Relaxed structures: Nb(110) on NaTaO3(001) (orthorhombic perovskite structure)

The metal film is strained to fit the substrate, and the learned potential PET-MAD placed it. DFT then relaxed the substrate's upper half and the film's two nearest planes, with the rest of the film rigid.

The interface (16 Na, 44 Nb, 48 O and 16 Ta atoms), relaxed in r2SCAN+rVV10:
124
Lattice="5.5038 0 0 0 15.485 0 0 0 29.9854" pbc="T T F"
O 1.671 0.068 5.5
O 1.671 3.806 5.5
O 1.671 7.81 5.5
O 1.671 11.549 5.5
Na 2.884 5.808 6.002
Na 2.884 13.55 6.002
O 5.296 5.808 6.092
O 5.296 13.551 6.092
Na 2.881 1.936 6.284
Na 2.881 9.679 6.284
O 5.274 1.937 6.453
Ta 0.219 3.908 6.546
Ta 0.219 7.707 6.546
O 5.274 9.679 6.453
Ta 0.219 11.651 6.546
Ta 0.219 15.45 6.546
O 3.812 4.049 7.518
O 3.812 7.566 7.518
O 3.812 11.791 7.518
O 3.812 15.309 7.518
O 1.047 4.083 8.182
O 1.047 7.533 8.182
O 1.047 11.825 8.182
O 1.047 15.275 8.182
O 2.613 1.936 8.829
O 2.613 9.679 8.829
Ta 2.897 0.017 9.145
Ta 2.897 3.856 9.145
Ta 2.897 7.759 9.145
Ta 2.897 11.598 9.145
Na 0.255 1.936 9.333
Na 5.495 5.808 9.321
Na 0.255 9.679 9.333
Na 5.495 13.55 9.321
O 2.808 5.807 9.508
O 2.808 13.55 9.508
O 4.342 0.29 10.346
O 4.342 3.581 10.346
O 4.342 8.032 10.346
O 4.342 11.324 10.346
O 1.63 0.228 10.813
O 1.637 3.624 10.819
O 1.596 7.976 10.765
O 1.608 11.379 10.806
O 0.084 5.78 11.569
O 0.031 13.546 11.617
Na 2.951 1.901 11.874
Ta 0.088 3.869 11.922
Na 2.698 5.782 11.861
Ta 0.09 7.737 11.941
Na 2.929 9.668 11.888
Na 2.751 13.5 11.927
Ta 0.087 15.479 11.935
Ta 0.064 11.587 11.956
O 5.452 1.937 12.234
O 5.437 9.661 12.28
O 3.9 7.384 12.968
O 3.984 11.806 13.136
O 4.027 15.292 13.15
O 4.045 4.158 13.24
O 1.192 7.505 13.503
O 1.165 4.103 13.557
O 1.199 11.851 13.57
O 1.182 15.203 13.587
O 2.641 1.94 14.226
O 2.678 9.653 14.357
Na 5.317 13.476 14.402
Na 0.017 1.941 14.473
Na 5.431 5.863 14.485
Ta 2.732 3.85 14.649
Ta 2.866 7.747 14.61
Na 0.076 9.76 14.565
Ta 2.768 0.005 14.658
Ta 2.747 11.585 14.738
O 3.067 13.575 14.961
O 2.7 5.801 15.095
O 4.614 7.884 15.391
O 4.438 11.572 15.912
O 4.359 0.451 15.984
O 4.14 3.359 16.072
Nb 2.042 6.068 17.222
Nb 3.042 13.222 17.157
Nb 0.639 11.798 17.27
Nb 0.19 14.733 17.328
Nb 5.324 1.919 17.392
Nb 4.495 7.536 17.354
Nb 2.698 0.527 17.457
Nb 2.461 3.23 17.483
Nb 5.108 4.687 17.519
Nb 1.414 8.896 17.459
Nb 3.646 10.312 17.466
Nb 5.298 9.651 19.649
Nb 4.727 12.477 19.634
Nb 1.716 13.881 19.649
Nb 1.252 1.191 19.738
Nb 3.867 2.597 19.742
Nb 0.891 4.023 19.73
Nb 3.386 5.438 19.666
Nb 0.395 6.817 19.714
Nb 2.825 8.227 19.686
Nb 2.246 11.091 19.671
Nb 4.262 15.245 19.683
Nb 2.801 0.495 22.002
Nb 5.302 1.902 22.002
Nb 2.3 3.31 22.002
Nb 4.802 4.718 22.002
Nb 1.8 6.126 22.002
Nb 4.302 7.533 22.002
Nb 1.3 8.941 22.002
Nb 3.801 10.349 22.002
Nb 0.799 11.756 22.002
Nb 3.301 13.164 22.002
Nb 0.299 14.572 22.002
Nb 1.3 1.199 24.332
Nb 3.801 2.606 24.332
Nb 0.799 4.014 24.332
Nb 3.301 5.422 24.332
Nb 0.299 6.83 24.332
Nb 2.801 8.237 24.332
Nb 5.302 9.645 24.332
Nb 2.3 11.053 24.332
Nb 4.802 12.46 24.332
Nb 1.8 13.868 24.332
Nb 4.302 15.276 24.332

The substrate's slab alone (16 Na, 48 O and 16 Ta atoms), relaxed in r2SCAN+rVV10:
80
Lattice="5.5038 0 0 0 15.485 0 0 0 29.9854" pbc="T T F"
O 1.671 0.068 5.5
O 1.671 3.806 5.5
O 1.671 7.81 5.5
O 1.671 11.549 5.5
Na 2.884 5.808 6.002
Na 2.884 13.55 6.002
O 5.296 5.808 6.092
O 5.296 13.551 6.092
Na 2.881 1.936 6.284
Na 2.881 9.679 6.284
O 5.274 1.937 6.453
Ta 0.219 3.908 6.546
Ta 0.219 7.707 6.546
O 5.274 9.679 6.453
Ta 0.219 11.651 6.546
Ta 0.219 15.45 6.546
O 3.812 4.049 7.518
O 3.812 7.566 7.518
O 3.812 11.791 7.518
O 3.812 15.309 7.518
O 1.047 4.083 8.182
O 1.047 7.533 8.182
O 1.047 11.825 8.182
O 1.047 15.275 8.182
O 2.613 1.936 8.829
O 2.613 9.679 8.829
Ta 2.897 0.017 9.145
Ta 2.897 3.856 9.145
Ta 2.897 7.759 9.145
Ta 2.897 11.598 9.145
Na 0.255 1.936 9.333
Na 5.495 5.808 9.321
Na 0.255 9.679 9.333
Na 5.495 13.55 9.321
O 2.808 5.807 9.508
O 2.808 13.55 9.508
O 4.342 0.29 10.346
O 4.342 3.581 10.346
O 4.342 8.032 10.346
O 4.342 11.324 10.346
O 1.609 0.236 10.83
O 1.609 3.636 10.83
O 1.609 7.978 10.83
O 1.609 11.378 10.83
O 0.004 5.806 11.639
O 0.004 13.549 11.639
Na 3 1.935 11.806
Na 2.757 5.806 11.805
Na 3 9.678 11.806
Na 2.757 13.549 11.805
Ta 0.135 0.009 12.004
Ta 0.134 3.861 12.004
Ta 0.135 7.751 12.004
Ta 0.134 11.603 12.004
O 5.371 1.935 12.289
O 5.371 9.677 12.289
O 3.779 4.06 12.96
O 3.779 7.552 12.96
O 3.779 11.802 12.96
O 3.779 15.295 12.96
O 1.031 4.051 13.641
O 1.031 7.561 13.641
O 1.031 11.793 13.641
O 1.031 15.304 13.641
Ta 2.949 3.904 14.597
Ta 2.949 7.708 14.597
Ta 2.949 11.646 14.597
Ta 2.949 15.451 14.597
O 2.495 1.935 14.695
O 2.495 9.677 14.695
Na 0.106 1.935 14.867
Na 0.106 9.677 14.867
O 2.53 5.806 15.042
O 2.53 13.549 15.042
Na 0.108 5.806 15.151
Na 0.108 13.549 15.151
O 4.395 0.067 15.649
O 4.395 3.802 15.649
O 4.395 7.81 15.649
O 4.395 11.545 15.649

The strained film alone (44 Nb atoms), relaxed in r2SCAN+rVV10:
44
Lattice="5.5038 0 0 0 15.485 0 0 0 29.9854" pbc="T T F"
Nb 2.886 1.01 18.05
Nb 5.388 2.418 18.05
Nb 2.386 3.826 18.05
Nb 4.887 5.233 18.05
Nb 1.885 6.641 18.05
Nb 4.387 8.049 18.05
Nb 1.385 9.457 18.05
Nb 3.887 10.864 18.05
Nb 0.885 12.272 18.05
Nb 3.386 13.68 18.05
Nb 0.384 15.087 18.05
Nb 4.387 0.308 20.256
Nb 1.385 1.716 20.256
Nb 3.887 3.124 20.256
Nb 0.885 4.532 20.256
Nb 3.386 5.939 20.256
Nb 0.384 7.347 20.256
Nb 2.886 8.755 20.256
Nb 5.388 10.162 20.256
Nb 2.386 11.57 20.256
Nb 4.888 12.978 20.256
Nb 1.885 14.386 20.256
Nb 2.887 1.014 22.576
Nb 5.388 2.422 22.576
Nb 2.386 3.83 22.576
Nb 4.888 5.237 22.576
Nb 1.886 6.645 22.576
Nb 4.388 8.053 22.576
Nb 1.386 9.46 22.576
Nb 3.887 10.868 22.576
Nb 0.885 12.276 22.576
Nb 3.387 13.684 22.576
Nb 0.385 15.091 22.576
Nb 4.388 0.31 24.906
Nb 1.386 1.718 24.906
Nb 3.887 3.126 24.906
Nb 0.885 4.534 24.906
Nb 3.387 5.941 24.906
Nb 0.385 7.349 24.906
Nb 2.887 8.757 24.906
Nb 5.388 10.164 24.906
Nb 2.386 11.572 24.906
Nb 4.888 12.98 24.906
Nb 1.886 14.388 24.906
